Relaxed structures: Fd-3m NdPt2(100) on F-43m CdS(100)

5 cells of NdPt2(100) on 8 of CdS(100), with [031] along [001]; the film is strained by −4.2% and −4.2% in the plane and +5.5% along its normal. The learned potential PET-MAD placed the film on the substrate, for up to three pairs of terminations. DFT then relaxed up to 6 Å on each side of the interface, with the rest of the substrate held and the rest of the film rigid, and the same atoms of each slab alone.

The interface (64 Cd, 30 Nd, 60 Pt and 64 S atoms), relaxed in r2SCAN+rVV10:
218
Lattice="8.2902 8.2902 0 -8.2902 8.2902 0 0 0 48" pbc="T T F"
Cd 0.002 8.282 6.659
Cd -4.143 12.427 6.659
Cd 4.147 12.427 6.659
Cd 0.002 16.572 6.659
S -1.817 4.143 6.86
S 1.823 4.144 6.863
S -5.963 8.288 6.86
S -2.323 8.289 6.863
S 2.328 8.288 6.86
S 5.968 8.289 6.863
S -1.817 12.433 6.86
S 1.823 12.434 6.863
Cd -2.072 6.214 8.35
Cd -6.217 10.359 8.35
Cd 2.073 10.359 8.35
Cd -2.072 14.504 8.35
Cd -2.072 2.071 8.353
Cd -6.217 6.216 8.353
Cd 2.074 6.216 8.353
Cd -2.072 10.361 8.353
S 0.001 2.061 9.835
S -4.144 6.206 9.835
S 0 6.23 9.835
S 4.146 6.206 9.835
S -4.145 10.375 9.835
S 0.001 10.351 9.835
S 4.145 10.375 9.835
S 0 14.52 9.835
Cd 0 0 11.285
Cd -4.145 4.145 11.285
Cd 0 4.145 11.285
Cd 4.145 4.145 11.285
Cd -4.145 8.29 11.285
Cd 0 8.29 11.285
Cd 4.145 8.29 11.285
Cd 0 12.435 11.285
S -2.072 4.145 12.75
S 2.072 4.145 12.75
S -6.218 8.29 12.75
S -2.072 8.29 12.75
S 2.072 8.29 12.75
S 6.218 8.29 12.75
S -2.073 12.435 12.75
S 2.073 12.435 12.75
Cd -2.072 2.072 14.216
Cd 2.072 2.072 14.216
Cd -6.218 6.218 14.216
Cd -2.072 6.218 14.216
Cd 2.073 6.218 14.216
Cd 6.218 6.218 14.216
Cd -2.072 10.363 14.216
Cd 2.072 10.363 14.216
S 0 2.072 15.681
S -4.145 6.218 15.681
S 0 6.218 15.681
S 4.145 6.218 15.681
S -4.145 10.363 15.681
S 0 10.363 15.681
S 4.145 10.363 15.681
S 0 14.508 15.681
Cd 0 0 17.147
Cd -4.145 4.145 17.147
Cd 0 4.145 17.147
Cd 4.145 4.145 17.147
Cd -4.145 8.29 17.147
Cd 0 8.29 17.147
Cd 4.145 8.29 17.147
Cd 0 12.435 17.147
S -2.072 4.145 18.613
S 2.072 4.145 18.613
S -6.218 8.29 18.613
S -2.072 8.29 18.613
S 2.072 8.29 18.613
S 6.218 8.29 18.613
S -2.073 12.435 18.613
S 2.073 12.435 18.613
Cd -2.072 2.072 20.078
Cd 2.072 2.072 20.078
Cd -6.218 6.218 20.078
Cd -2.072 6.218 20.078
Cd 2.073 6.218 20.078
Cd 6.218 6.218 20.078
Cd -2.072 10.363 20.078
Cd 2.072 10.363 20.078
S 0 2.072 21.544
S -4.145 6.218 21.544
S 0 6.218 21.544
S 4.145 6.218 21.544
S -4.145 10.363 21.544
S 0 10.363 21.544
S 4.145 10.363 21.544
S 0 14.508 21.544
Cd 0 0 23.009
Cd -4.145 4.145 23.009
Cd 0 4.145 23.009
Cd 4.145 4.145 23.009
Cd -4.145 8.29 23.009
Cd 0 8.29 23.009
Cd 4.145 8.29 23.009
Cd 0 12.435 23.009
S -2.071 4.332 24.384
S 6.232 8.362 24.425
S 2.062 3.993 24.519
S 2.064 7.952 24.488
S -6.236 8.205 24.508
S -2.069 8.533 24.457
S 2.052 12.422 24.481
S -2.066 12.686 24.54
Cd 2.013 10.157 25.614
Cd -1.966 2.245 25.726
Cd -2.281 6.432 25.783
Cd -1.991 10.643 25.976
Cd 1.864 14.489 26
Cd 1.779 5.917 26.096
Cd -6.272 10.238 26.056
Cd 6.058 6.526 26.24
S 4.129 10.374 27.047
S -4.184 6.014 27.394
S -4.087 10.007 27.433
S -0.12 2.012 27.473
S -0.425 6.283 27.463
S 0.271 10.411 27.471
S 0.642 14.283 28.22
S 2.775 5.548 28.452
Nd 2.555 12.141 28.59
Cd 5.48 6.242 28.832
Cd -5.495 7.921 28.865
Nd 1.27 8.146 28.93
Cd 0.219 4.129 28.961
Cd -1.849 9.457 28.978
Nd 5.824 9.571 29.058
Nd -2.511 6.058 29.73
Nd -4.545 11.379 29.856
Pt 3.424 9.463 30.573
Nd 0.058 14.902 30.964
Pt -5.15 6.499 31.145
Pt -0.657 8.226 31.068
Pt 3.874 12.143 31.092
Pt 5.539 7.715 31.185
Pt -6.262 9.016 31.215
Pt -2.58 13.249 31.211
Pt 1.239 3.301 31.315
Pt 0.053 5.669 31.251
Nd 3.011 6.128 31.349
Pt -1.691 10.763 31.273
Nd 1.285 10.419 31.983
Nd -1.72 3.461 32.11
Nd -3.486 8.669 32.143
Pt 1.93 13.199 33.026
Pt 1.036 7.55 33.13
Pt -0.591 12.539 33.065
Pt 0.31 1.506 33.193
Pt -3.786 5.52 33.215
Pt 3.563 8.352 33.166
Pt -1.441 6.67 33.252
Pt 6.085 9.125 33.296
Pt -5.494 10.707 33.259
Pt -3.072 11.658 33.366
Nd 5.699 6.24 33.968
Nd -6.122 7.721 34.008
Nd 0.842 4.581 34.05
Nd -1.033 9.534 34.205
Nd 3.973 11.112 34.187
Pt 2.772 6.588 35.13
Pt 1.083 11.562 35.115
Pt -1.327 2.511 35.189
Pt -3.16 7.393 35.18
Pt 1.887 9.063 35.216
Pt -3.899 9.887 35.24
Pt 0.269 14.057 35.181
Pt 3.571 4.08 35.302
Pt -2.166 4.968 35.264
Pt 7.706 8.281 35.285
Nd 1.503 2.036 36.237
Nd -5.129 5.352 36.237
Nd -0.155 7.01 36.237
Nd 4.819 8.668 36.237
Nd -1.813 11.985 36.237
Pt -3.051 3.279 37.192
Pt -0.572 4.105 37.192
Pt 1.923 4.937 37.192
Pt 4.402 5.763 37.192
Pt -7.204 7.421 37.192
Pt -4.709 8.253 37.192
Pt -2.23 9.079 37.192
Pt 0.265 9.912 37.192
Pt 2.744 10.738 37.192
Pt -1.393 14.886 37.192
Nd -0.982 1.206 38.435
Nd -2.64 6.18 38.435
Nd 2.334 7.838 38.435
Nd -4.298 11.154 38.435
Nd 0.676 12.812 38.435
Pt 1.08 3.297 39.22
Pt 0.263 5.754 39.211
Pt -5.552 6.613 39.22
Pt 5.237 7.412 39.211
Pt -0.578 8.271 39.22
Pt -6.369 9.07 39.211
Pt 4.396 9.929 39.22
Pt -1.395 10.728 39.211
Pt 3.579 12.386 39.211
Pt -2.236 13.245 39.22
Nd -1.805 3.688 41.066
Nd 3.169 5.346 41.066
Nd -3.463 8.662 41.066
Nd 1.511 10.32 41.066
Nd -0.147 15.294 41.066
Pt 0.252 1.612 41.206
Pt -3.858 5.773 41.198
Pt -1.406 6.586 41.206
Pt 1.116 7.431 41.198
Pt 3.568 8.245 41.206
Pt 6.09 9.089 41.198
Pt -5.516 10.747 41.198
Pt -3.064 11.56 41.206
Pt -0.542 12.405 41.198
Pt 1.91 13.219 41.206

The strained slab of Fd-3m NdPt2(100) alone (30 Nd and 60 Pt atoms), relaxed in r2SCAN+rVV10:
90
Lattice="8.2902 8.2902 0 -8.2902 8.2902 0 0 0 25.6" pbc="T T F"
Nd -0.8 9.666 6.659
Pt 1.949 10.152 7.244
Nd -2.917 6.032 7.991
Nd 0.953 12.993 7.954
Nd 1.958 7.205 8.136
Nd 4.588 9.709 8.171
Nd -4.271 12.217 8.654
Pt -0.87 8.171 8.946
Pt -0.189 5.613 8.992
Pt -5.627 6.659 9.05
Pt 4.706 7.023 8.963
Nd 7.887 7.93 8.984
Pt -6.117 9.235 9.035
Pt -1.443 10.914 9
Pt -1.647 13.597 8.999
Pt 1.23 3.461 9.134
Pt 3.689 12.233 9.088
Nd -3.494 8.822 9.966
Nd 1.376 10.284 9.967
Nd -1.697 3.586 10.14
Pt 1.058 7.53 10.949
Pt 3.495 8.41 10.924
Pt 6.05 9.117 10.912
Pt -3.824 5.769 10.979
Pt 0.314 1.601 11.091
Pt -0.506 12.394 11.102
Pt 1.953 13.158 11.05
Pt -1.404 6.67 11.214
Pt -5.506 10.784 11.15
Pt -3.023 11.624 11.181
Nd 5.6 6.234 11.72
Nd 1.014 4.719 11.774
Nd -6.146 7.75 11.864
Nd 3.959 11.165 12.036
Nd -1.027 9.512 12.097
Pt 1.897 9.117 13.048
Pt -1.39 2.481 13.05
Pt -2.244 4.95 13.099
Pt 2.773 6.669 13.086
Pt -3.187 7.415 13.065
Pt 7.628 8.259 13.092
Pt -3.924 9.91 13.109
Pt 1.089 11.603 13.117
Pt 0.237 14.079 13.083
Pt 3.611 4.138 13.154
Nd 1.482 2.051 14.11
Nd -5.15 5.367 14.11
Nd -0.176 7.025 14.11
Nd 4.798 8.683 14.11
Nd -1.834 11.999 14.11
Pt -3.072 3.294 15.065
Pt -0.593 4.12 15.065
Pt 1.902 4.952 15.065
Pt 4.381 5.778 15.065
Pt -7.225 7.436 15.065
Pt -4.73 8.268 15.065
Pt -2.251 9.094 15.065
Pt 0.244 9.926 15.065
Pt 2.723 10.752 15.065
Pt -1.414 14.9 15.065
Nd -1.003 1.22 16.308
Nd -2.661 6.194 16.308
Nd 2.313 7.852 16.308
Nd -4.319 11.168 16.308
Nd 0.655 12.826 16.308
Pt 1.059 3.311 17.094
Pt 0.242 5.769 17.084
Pt -5.574 6.627 17.094
Pt 5.216 7.427 17.084
Pt -0.599 8.285 17.094
Pt -6.39 9.085 17.084
Pt 4.375 9.943 17.094
Pt -1.416 10.743 17.084
Pt 3.558 12.401 17.084
Pt -2.257 13.259 17.094
Nd -1.826 3.702 18.939
Nd 3.148 5.36 18.939
Nd -3.484 8.677 18.939
Nd 1.49 10.335 18.939
Nd -0.168 15.309 18.939
Pt 0.231 1.627 19.08
Pt -3.879 5.787 19.071
Pt -1.427 6.601 19.08
Pt 1.095 7.445 19.071
Pt 3.547 8.259 19.08
Pt 6.069 9.103 19.071
Pt -5.537 10.761 19.071
Pt -3.085 11.575 19.08
Pt -0.563 12.419 19.071
Pt 1.889 13.233 19.08

The interface (64 Cd, 30 Nd, 60 Pt and 64 S atoms), relaxed in r2SCAN+rVV10:
218
Lattice="8.2902 8.2902 0 -8.2902 8.2902 0 0 0 48" pbc="T T F"
Cd 0.002 8.282 6.658
Cd -4.143 12.427 6.658
Cd 4.147 12.427 6.658
Cd 0.002 16.572 6.658
S -1.817 4.143 6.859
S 1.823 4.144 6.862
S -5.963 8.288 6.859
S -2.323 8.289 6.862
S 2.328 8.288 6.859
S 5.968 8.289 6.862
S -1.817 12.433 6.859
S 1.823 12.434 6.862
Cd -2.072 6.214 8.349
Cd -6.217 10.359 8.349
Cd 2.073 10.359 8.349
Cd -2.072 14.504 8.349
Cd -2.072 2.071 8.352
Cd -6.217 6.216 8.352
Cd 2.074 6.216 8.352
Cd -2.072 10.361 8.352
S 0.001 2.061 9.834
S -4.144 6.206 9.834
S 0 6.23 9.834
S 4.146 6.206 9.834
S -4.145 10.375 9.834
S 0.001 10.351 9.834
S 4.145 10.375 9.834
S 0 14.52 9.834
Cd 0 0 11.284
Cd -4.145 4.145 11.284
Cd 0 4.145 11.284
Cd 4.145 4.145 11.284
Cd -4.145 8.29 11.284
Cd 0 8.29 11.284
Cd 4.145 8.29 11.284
Cd 0 12.435 11.284
S -2.072 4.145 12.749
S 2.072 4.145 12.749
S -6.218 8.29 12.749
S -2.072 8.29 12.749
S 2.072 8.29 12.749
S 6.218 8.29 12.749
S -2.073 12.435 12.749
S 2.073 12.435 12.749
Cd -2.072 2.072 14.215
Cd 2.072 2.072 14.215
Cd -6.218 6.218 14.215
Cd -2.072 6.218 14.215
Cd 2.073 6.218 14.215
Cd 6.218 6.218 14.215
Cd -2.072 10.363 14.215
Cd 2.072 10.363 14.215
S 0 2.072 15.68
S -4.145 6.218 15.68
S 0 6.218 15.68
S 4.145 6.218 15.68
S -4.145 10.363 15.68
S 0 10.363 15.68
S 4.145 10.363 15.68
S 0 14.508 15.68
Cd 0 0 17.146
Cd -4.145 4.145 17.146
Cd 0 4.145 17.146
Cd 4.145 4.145 17.146
Cd -4.145 8.29 17.146
Cd 0 8.29 17.146
Cd 4.145 8.29 17.146
Cd 0 12.435 17.146
S -2.072 4.145 18.611
S 2.072 4.145 18.611
S -6.218 8.29 18.611
S -2.072 8.29 18.611
S 2.072 8.29 18.611
S 6.218 8.29 18.611
S -2.073 12.435 18.611
S 2.073 12.435 18.611
Cd -2.072 2.072 20.077
Cd 2.072 2.072 20.077
Cd -6.218 6.218 20.077
Cd -2.072 6.218 20.077
Cd 2.073 6.218 20.077
Cd 6.218 6.218 20.077
Cd -2.072 10.363 20.077
Cd 2.072 10.363 20.077
S 0 2.072 21.542
S -4.145 6.218 21.542
S 0 6.218 21.542
S 4.145 6.218 21.542
S -4.145 10.363 21.542
S 0 10.363 21.542
S 4.145 10.363 21.542
S 0 14.508 21.542
Cd 0 0 23.008
Cd -4.145 4.145 23.008
Cd 0 4.145 23.008
Cd 4.145 4.145 23.008
Cd -4.145 8.29 23.008
Cd 0 8.29 23.008
Cd 4.145 8.29 23.008
Cd 0 12.435 23.008
S -2.054 8.199 24.376
S 2.075 8.224 24.439
S -2.063 12.65 24.407
S 2.089 3.976 24.497
S -2.047 4.206 24.466
S 6.211 8.348 24.493
S 2.031 12.458 24.518
S -6.228 8.108 24.618
Cd -2.234 10.412 25.453
Cd 2.447 6.098 25.769
Cd -1.391 6.218 25.822
Cd 1.711 10.318 25.84
Cd -2.137 2.144 25.956
Cd 6.276 6.371 25.997
Cd -6.22 10.16 26.137
Cd 1.995 14.223 26.494
S 3.886 10.339 27.151
S -0.469 10.213 27.282
S -3.929 10.495 27.299
S -0.119 2.38 27.433
S 0.598 6.603 27.462
S 4.259 5.742 27.555
S -3.127 6.404 27.653
S -0.704 14.572 28.196
Nd -2.126 12.195 28.772
Cd -5.383 7.294 28.921
Nd -4.112 4.194 28.953
Nd -2.463 8.754 29.02
Cd -1.002 5.639 29.22
Cd 4.994 9.312 29.2
Cd 1.251 10.717 29.171
Pt 1.4 13.413 29.238
Nd 0.21 0.431 29.396
Pt 0.378 8.065 29.383
Pt -1.395 2.99 29.502
Pt 5.437 6.655 29.493
Pt -5.195 9.898 29.456
Nd 2.404 5.943 29.75
Pt -3.097 10.845 31.219
Pt -0.685 9.825 31.257
Pt 2.727 3.411 31.383
Pt 0.216 4.228 31.367
Pt -2.374 4.799 31.419
Pt -4.824 5.798 31.352
Pt 4.219 8.045 31.444
Pt 1.819 9.058 31.425
Pt 6.803 7.444 31.528
Pt 0.993 14.925 31.479
Nd -5.212 8.682 32.026
Nd 1.412 12.01 31.97
Nd -0.331 7.025 32.142
Nd 6.283 10.275 32.149
Nd 4.873 5.28 32.231
Pt 1.862 5.019 33.327
Pt -3.122 6.631 33.295
Pt 3.514 9.949 33.313
Pt -1.392 11.602 33.255
Pt 1.011 2.532 33.4
Pt -4.01 4.16 33.446
Pt -8.095 8.342 33.37
Pt -2.361 9.161 33.384
Pt 2.63 7.495 33.505
Pt -0.604 14.129 33.512
Nd -1.061 4.52 34.34
Nd -6.026 6.201 34.331
Nd 0.585 9.535 34.311
Nd 5.54 7.852 34.378
Nd -4.404 11.133 34.359
Pt -0.67 1.599 35.367
Pt 3.474 5.743 35.358
Pt 0.988 6.573 35.367
Pt -1.5 7.401 35.358
Pt -3.986 8.231 35.367
Pt -6.474 9.059 35.358
Pt 5.133 10.717 35.358
Pt 2.646 11.547 35.367
Pt 0.158 12.375 35.358
Pt -2.328 13.205 35.367
Nd 1.407 3.689 36.435
Nd -3.567 5.347 36.435
Nd 3.065 8.663 36.435
Nd -1.909 10.321 36.435
Nd -0.251 15.295 36.435
Pt -1.487 3.296 37.393
Pt -0.66 5.792 37.446
Pt 5.145 6.612 37.393
Pt -5.635 7.45 37.446
Pt 0.171 8.27 37.393
Pt 5.972 9.108 37.446
Pt -4.803 9.928 37.393
Pt 0.998 10.766 37.446
Pt -3.977 12.424 37.446
Pt 1.829 13.244 37.393
Nd 0.572 1.185 38.569
Nd 2.23 6.16 38.569
Nd -2.744 7.817 38.569
Nd 3.888 11.134 38.569
Nd -1.086 12.792 38.569
Pt 2.662 3.305 39.476
Pt 0.178 4.139 39.468
Pt -2.313 4.963 39.476
Pt -4.796 5.798 39.468
Pt 6.81 7.455 39.468
Pt 4.32 8.279 39.476
Pt 1.836 9.114 39.468
Pt -0.655 9.937 39.476
Pt -3.138 10.772 39.468
Pt 1.003 14.911 39.476
Nd 4.613 5.015 40.98
Nd -0.361 6.673 40.98
Nd -5.335 8.331 40.98
Nd 6.271 9.989 40.98
Nd 1.297 11.647 40.98
Pt 0.894 2.171 41.197
Pt 2.552 7.145 41.197
Pt -2.422 8.803 41.197
Pt 4.21 12.119 41.197
Pt -0.764 13.777 41.197

The strained slab of Fd-3m NdPt2(100) alone (30 Nd and 60 Pt atoms), relaxed in r2SCAN+rVV10:
90
Lattice="8.2902 8.2902 0 -8.2902 8.2902 0 0 0 25.6" pbc="T T F"
Pt -1.536 2.934 7.183
Pt 5.093 6.249 7.184
Pt 0.108 7.91 7.185
Pt -4.874 9.571 7.182
Pt 1.762 12.883 7.184
Nd 0.556 0.953 7.497
Nd 2.225 5.954 7.522
Nd -2.754 7.613 7.529
Nd 3.885 10.934 7.533
Nd -1.101 12.565 7.508
Pt 2.737 3.285 8.835
Pt 0.219 4.118 8.831
Pt -2.238 4.934 8.833
Pt -4.76 5.767 8.828
Pt 6.85 7.43 8.829
Pt 4.395 8.252 8.834
Pt 1.874 9.086 8.829
Pt -0.58 9.911 8.834
Pt -3.103 10.739 8.828
Pt 1.077 14.886 8.835
Nd -1.858 1.967 9.816
Nd 4.768 5.285 9.816
Nd -0.206 6.943 9.818
Nd -5.189 8.603 9.814
Nd 1.446 11.918 9.816
Pt 1.887 4.946 10.78
Pt -3.088 6.606 10.771
Pt -8.062 8.26 10.781
Pt 3.546 9.922 10.772
Pt -1.432 11.577 10.775
Pt 1.066 2.459 10.868
Pt -3.907 4.119 10.87
Pt 2.725 7.435 10.87
Pt -2.25 9.091 10.87
Pt -0.594 14.065 10.868
Nd -1.025 4.479 11.872
Nd -5.997 6.136 11.872
Nd 5.607 7.796 11.873
Nd 0.635 9.453 11.872
Nd -4.34 11.111 11.873
Pt -0.612 1.565 12.837
Pt 3.532 5.71 12.828
Pt 1.046 6.539 12.837
Pt -1.442 7.368 12.828
Pt -3.928 8.197 12.837
Pt -6.416 9.026 12.828
Pt 5.19 10.684 12.828
Pt 2.704 11.514 12.837
Pt 0.216 12.342 12.828
Pt -2.27 13.171 12.837
Nd 1.464 3.655 13.905
Nd -3.51 5.313 13.905
Nd 3.122 8.629 13.905
Nd -1.852 10.287 13.905
Nd -0.194 15.262 13.905
Pt -1.429 3.263 14.862
Pt -0.603 5.759 14.916
Pt 5.203 6.579 14.862
Pt -5.577 7.417 14.916
Pt 0.229 8.237 14.862
Pt 6.029 9.075 14.916
Pt -4.745 9.895 14.862
Pt 1.055 10.733 14.916
Pt -3.919 12.391 14.916
Pt 1.887 13.211 14.862
Nd 0.63 1.152 16.038
Nd 2.288 6.126 16.038
Nd -2.686 7.784 16.038
Nd 3.946 11.1 16.038
Nd -1.028 12.758 16.038
Pt 2.719 3.271 16.945
Pt 0.236 4.106 16.937
Pt -2.255 4.929 16.945
Pt -4.738 5.764 16.937
Pt 6.868 7.422 16.937
Pt 4.377 8.246 16.945
Pt 1.894 9.08 16.937
Pt -0.597 9.904 16.945
Pt -3.08 10.738 16.937
Pt 1.061 14.878 16.945
Nd 4.67 4.982 18.449
Nd -0.304 6.64 18.449
Nd -5.278 8.298 18.449
Nd 6.328 9.956 18.449
Nd 1.354 11.614 18.449
Pt 0.951 2.137 18.667
Pt 2.61 7.111 18.667
Pt -2.365 8.769 18.667
Pt 4.268 12.085 18.667
Pt -0.706 13.743 18.667
